Relaxed surfaces of CsK3Si2As4 (C2/m)

Miller indices refer to the conventional cell with roughly a = 15.2 Å, b = 6.3 Å, c = 14.3 Å, beta = 117.2°. A slab's termination, or an adsorbate's site, needn't be the most stable one. Unless it was free, the lattice is the bulk crystal's, which may come from another functional.

A (001) slab (8 As, 2 Cs, 6 K and 4 Si atoms), relaxed in r2SCAN+rVV10:
20
Lattice="6.3451 0 0 3.1726 7.578 0 0 0 28.9414" pbc="T T F"
Cs 6.345 2.087 8.27
As 3.173 2.124 9.746
K 3.173 5.486 10.377
As 6.345 4.408 11.023
Si 1.59 2.687 11.434
Si 4.755 2.687 11.434
As 6.345 0.949 11.817
K 6.345 7.458 12.494
As 3.173 3.284 13.111
K 6.345 3.281 14.372
K 3.173 6.361 14.57
As 6.345 6.358 15.831
K 3.173 2.184 16.448
As 6.345 1.115 17.124
Si 4.762 6.955 17.507
Si 7.928 6.955 17.507
As 3.173 5.234 17.918
K 6.345 4.156 18.565
As 6.345 7.517 19.195
Cs 3.173 7.555 20.671

A (100) slab (16 As, 4 Cs, 12 K and 8 Si atoms), relaxed in r2SCAN+rVV10:
40
Lattice="6.3451 0 0 0 14.298 0 0 0 27.1736" pbc="T T F"
Cs 3.173 12.712 7.995
K 0 1.216 8.243
K 3.173 5.735 8.351
K 0 8.149 8.375
As 3.173 2.346 8.762
As 0 4.657 8.885
As 3.173 9.162 8.951
As 0 11.579 8.965
Si 1.593 3.435 10.172
Si 4.752 3.435 10.172
Si 1.592 10.367 10.276
Si 4.753 10.367 10.276
As 0 2.156 11.393
As 3.173 4.564 11.568
As 0 9.196 11.598
As 3.173 11.524 11.606
K 0 5.733 12.135
K 0 12.764 12.142
Cs 3.173 0.833 12.161
K 3.173 8.025 12.195
Cs 0 2.216 15.013
K 3.173 4.583 15.032
K 0 9.323 14.978
K 3.173 11.614 15.038
As 0 5.823 15.567
As 3.173 8.151 15.576
As 0 12.784 15.606
As 3.173 0.893 15.781
Si 1.581 6.98 16.897
Si 4.765 6.98 16.897
Si 1.579 13.913 17.002
Si 4.766 13.913 17.002
As 3.173 5.768 18.209
As 0 8.185 18.222
As 3.173 12.69 18.289
As 0 0.703 18.411
K 3.173 9.198 18.798
K 0 11.613 18.823
K 3.173 1.834 18.931
Cs 0 4.635 19.179

A (201) slab (24 As, 6 Cs, 18 K and 12 Si atoms), relaxed in r2SCAN+rVV10:
60
Lattice="6.3451 0 0 3.1726 19.0019 0 0 0 34.4218" pbc="T T F"
Cs 3.173 15.675 8.112
As 6.345 15.016 9.428
K 6.345 11.674 10.096
As 3.173 12.78 10.314
K 3.173 9.434 10.864
Si 4.753 14.398 11.087
Si 7.938 14.398 11.087
As 6.345 8.637 11.749
As 3.173 16.013 11.803
K 6.345 17.24 12
K 6.345 5.205 12.304
As 3.173 6.441 12.432
As 6.345 13.81 12.764
Cs 3.173 2.702 13.102
Si 1.592 7.943 13.38
Si 4.753 7.943 13.38
K 3.173 12.962 13.727
As 6.345 1.828 14.292
As 3.173 9.483 14.303
K 6.345 10.785 14.419
K 3.173 17.308 14.916
As 6.345 7.145 14.954
As 6.345 18.57 15.102
Si 1.583 1.135 15.943
Si 4.763 1.135 15.943
K 6.345 15.169 15.866
Cs 3.173 6.233 16.164
As 3.173 2.66 16.827
As 3.173 14.31 16.836
K 6.345 4.018 16.89
K 3.173 10.777 17.532
As 6.345 0.485 17.586
As 6.345 12.134 17.595
Cs 6.345 8.561 18.258
Si 4.755 13.66 18.479
Si 7.935 13.66 18.479
K 6.345 18.627 18.556
As 6.345 15.227 19.32
As 3.173 7.65 19.467
K 3.173 16.489 19.506
K 3.173 4.01 20.003
As 6.345 5.312 20.119
As 3.173 12.967 20.13
K 6.345 1.833 20.695
Si 1.58 6.852 21.041
Si 4.765 6.852 21.041
Cs 6.345 12.092 21.32
As 3.173 0.985 21.658
As 6.345 8.354 21.99
K 3.173 9.59 22.118
K 6.345 16.556 22.422
As 3.173 17.783 22.619
As 3.173 6.158 22.672
Si 1.58 0.396 23.334
Si 4.765 0.396 23.334
K 6.345 5.36 23.558
As 6.345 2.014 24.108
K 3.173 3.121 24.326
As 6.345 18.781 24.994
Cs 3.173 18.122 26.31

A (20-1) slab (16 As, 4 Cs, 12 K and 8 Si atoms), relaxed in r2SCAN+rVV10:
40
Lattice="6.3451 0 0 3.1726 12.7533 0 0 0 33.5281" pbc="T T F"
K 3.173 8.455 8.206
As 6.345 8.618 9.326
As 3.173 10.473 10.821
K 6.345 11.609 10.868
Cs 6.345 5.343 11.116
Si 4.767 8.701 11.1
Si 7.924 8.701 11.1
As 3.173 6.957 11.234
K 6.345 0.788 12.185
As 6.345 8.771 12.895
As 3.173 1.419 13.145
K 3.173 9.514 14.031
Cs 3.173 4.974 14.299
As 6.345 3.423 14.426
Si 1.597 1.715 14.919
Si 4.748 1.715 14.919
K 6.345 11.442 15.231
As 6.345 0.028 15.443
K 6.345 6.902 15.772
As 3.173 1.98 16.662
As 3.173 7.707 16.867
K 6.345 2.785 17.757
As 6.345 9.659 18.086
K 3.173 10.998 18.297
Si 4.748 7.972 18.61
Si 7.942 7.972 18.61
As 6.345 6.265 19.102
Cs 3.173 4.713 19.229
K 3.173 0.173 19.497
As 3.173 8.268 20.383
As 6.345 0.916 20.633
K 6.345 8.9 21.343
As 3.173 2.73 22.294
Si 1.578 0.986 22.428
Si 4.767 0.986 22.428
Cs 6.345 4.344 22.412
K 3.173 10.832 22.66
As 6.345 11.967 22.707
As 6.345 1.069 24.202
K 3.173 1.233 25.322

A (001) slab (16 As, 4 Cs, 12 K and 8 Si atoms), relaxed in r2SCAN+rVV10 with the first 22 atoms held:
40
Lattice="6.3451 0 0 3.1726 7.578 0 0 0 41.6528" pbc="T T F"
K 6.345 3.278 14.401
K 3.173 6.364 14.54
As 6.345 6.345 15.851
K 3.173 2.14 16.375
As 6.345 1.105 17.148
Si 4.756 6.933 17.515
Si 7.934 6.933 17.515
As 3.173 5.194 17.817
K 6.345 4.141 18.718
As 6.345 7.458 19.213
Cs 3.173 7.538 20.751
Cs 3.173 3.136 20.901
As 6.345 3.215 22.439
K 6.345 6.532 22.935
As 3.173 5.48 23.836
Si 1.589 3.741 24.137
Si 4.756 3.741 24.137
As 3.173 1.991 24.505
K 6.345 0.956 25.278
As 6.345 4.329 25.802
K 3.173 4.31 27.112
K 6.345 7.396 27.252
Cs 6.345 2.09 8.273
As 3.173 2.124 9.748
K 3.173 5.486 10.372
As 6.345 4.408 11.028
Si 1.589 2.687 11.435
Si 4.756 2.687 11.435
As 6.345 0.949 11.82
K 6.345 7.455 12.491
As 3.173 3.286 13.106
As 3.173 7.388 28.546
K 6.345 3.219 29.162
As 3.173 2.147 29.832
Si 1.583 0.409 30.218
Si 4.762 0.409 30.218
As 6.345 6.266 30.625
K 3.173 5.188 31.281
As 6.345 0.972 31.905
Cs 3.173 1.006 33.38

A (100) slab (24 As, 6 Cs, 18 K and 12 Si atoms), relaxed in r2SCAN+rVV10 with the first 20 atoms held:
60
Lattice="6.3451 0 0 0 14.298 0 0 0 33.9107" pbc="T T F"
K 3.173 4.587 14.927
Cs 0 2.185 15.033
K 0 9.318 14.991
K 3.173 11.594 15.099
As 0 5.869 15.451
As 3.173 8.144 15.574
As 0 12.755 15.665
As 3.173 0.854 15.808
Si 1.584 6.934 16.858
Si 4.762 6.934 16.858
Si 1.584 13.883 17.052
Si 4.762 13.883 17.052
As 3.173 5.665 18.103
As 0 8.062 18.246
As 3.173 12.673 18.337
As 0 0.65 18.46
K 3.173 9.223 18.812
Cs 0 4.334 18.878
K 0 11.499 18.92
K 3.173 1.932 18.984
Cs 3.173 12.703 7.996
K 0 1.155 8.273
K 3.173 5.719 8.313
K 0 8.159 8.381
As 3.173 2.317 8.752
As 0 4.625 8.839
As 3.173 9.166 8.966
As 0 11.595 8.987
Si 1.593 3.424 10.146
Si 4.752 3.424 10.146
Si 1.593 10.374 10.291
Si 4.753 10.374 10.291
As 0 2.175 11.401
As 3.173 4.573 11.521
As 0 9.198 11.606
As 3.173 11.525 11.628
K 0 5.743 12.069
Cs 3.173 0.839 12.165
K 3.173 8.025 12.204
K 0 12.746 12.185
Cs 3.173 5.68 21.745
K 0 8.071 21.726
K 3.173 12.791 21.707
K 0 0.776 21.842
As 3.173 9.292 22.283
As 0 11.618 22.305
As 3.173 1.945 22.39
As 0 4.344 22.51
Si 1.593 10.443 23.62
Si 4.753 10.443 23.62
Si 1.593 3.094 23.765
Si 4.752 3.094 23.765
As 0 9.222 24.924
As 3.173 11.651 24.945
As 0 1.893 25.072
As 3.173 4.201 25.158
K 0 12.657 25.53
K 3.173 0.8 25.597
K 0 5.364 25.637
Cs 3.173 8.114 25.914
